Rb2PtF4Cl2 (I4/mmm)

This crystal was modelled from Cs2PtF4Cl2 (I4/mmm; itself a constructed crystal) by replacing Cs by Rb.

r2SCAN: meta-GGA DFT (our DFT code), gave the structure
HSE06: hybrid DFT (VASP), at the r2SCAN geometry
PBEsol: plane-wave DFT (our DFT code), relaxed for itself

Computing times, on virtual CPUs of a shared AMD EPYC server
Method | k-points | One run
r2SCAN (our DFT code) | 5×5×5 | 29 s on 1 CPU
PBEsol (our DFT code) | 5×5×5 | 18 s on 1 CPU
TPSS (VASP) | 5×5×5 | not given
r2SCAN-L (VASP) | 5×5×5 | not given
HSE06 (VASP) | 3×3×3 | not given
DD-RSH-CAM (VASP) | 3×3×3 | not given
HSE06+BSE (VASP) | 5×5×5 | not given
One run is the wall time to compute the 9-atom cell from scratch, at fixed geometry with those k-points, plus any analysis of its bands, orbitals and charges, which differs between methods. One run of DD-RSH-CAM (VASP) leaves out the run for its permittivity. The time of a method with +BSE in its name includes its semilocal bands and screening, but not the run whose gap it borrows.

A machine-learned potential finds that this structure, once disturbed, distorts and gains at least 12 meV per atom. Spin-orbit coupling is left out of the properties listed below, though the crystal holds Pt.

The crystal is tetragonal (I4/mmm). Its primitive cell in extended XYZ format, in Å:
9
Lattice="4.1049 0 4.7476 4.1049 0 -4.7476 -4.1049 4.7476 0" pbc="T T T"
F 0 1.956 0
F 4.105 2.792 0
F 4.105 0 -2.792
F 4.105 0 2.792
Cl 2.31 0 0
Cl 5.899 0 0
Rb 2.052 2.374 2.374
Rb 2.052 2.374 -2.374
Pt 0 0 0

Pt has 2 Cl at 2.31 and 4 F at 1.96 Å.

Band gap (eV): r2SCAN gives 2.25, HSE06 gives 3.48, PBEsol gives 1.90
Formation energy (eV/atom): r2SCAN gives −2.067, PBEsol gives −1.866
Volume per atom (Å³): r2SCAN gives 20.56, PBEsol gives 20.59
Harmonic-mean electron mass (m_e): r2SCAN gives 0.769, PBEsol gives 0.823
Harmonic-mean hole mass (m_e): PBEsol gives 2.21

In r2SCAN the gap is direct; the valence edge is mainly Cl p and Pt d; the conduction edge is mainly Pt d and Cl p. The hybrid DD-RSH-CAM in the program VASP disagrees on the band gap, giving 6.02 eV. LDA in the program Quantum ESPRESSO disagrees on the volume per atom, giving 18.19 Å³. Excitons were added by the Bethe-Salpeter equation (HSE06+BSE, in VASP), on r2SCAN bands moved rigidly to the gap of HSE06. In tests, such excitons' binding energies lay 10 to 90% above those of published calculations. The ions are held still. In a polar crystal their screening weakens the real binding, at times severalfold if it is well under 1 eV. In HSE06+BSE, the lowest direct exciton's binding energy is 3.27 eV. The binding energy counts from the smallest direct gap, and that exciton is dark or weak.

At 0 K, r2SCAN finds it unstable, with imaginary vibration at the zone centre (down to 35i cm⁻¹).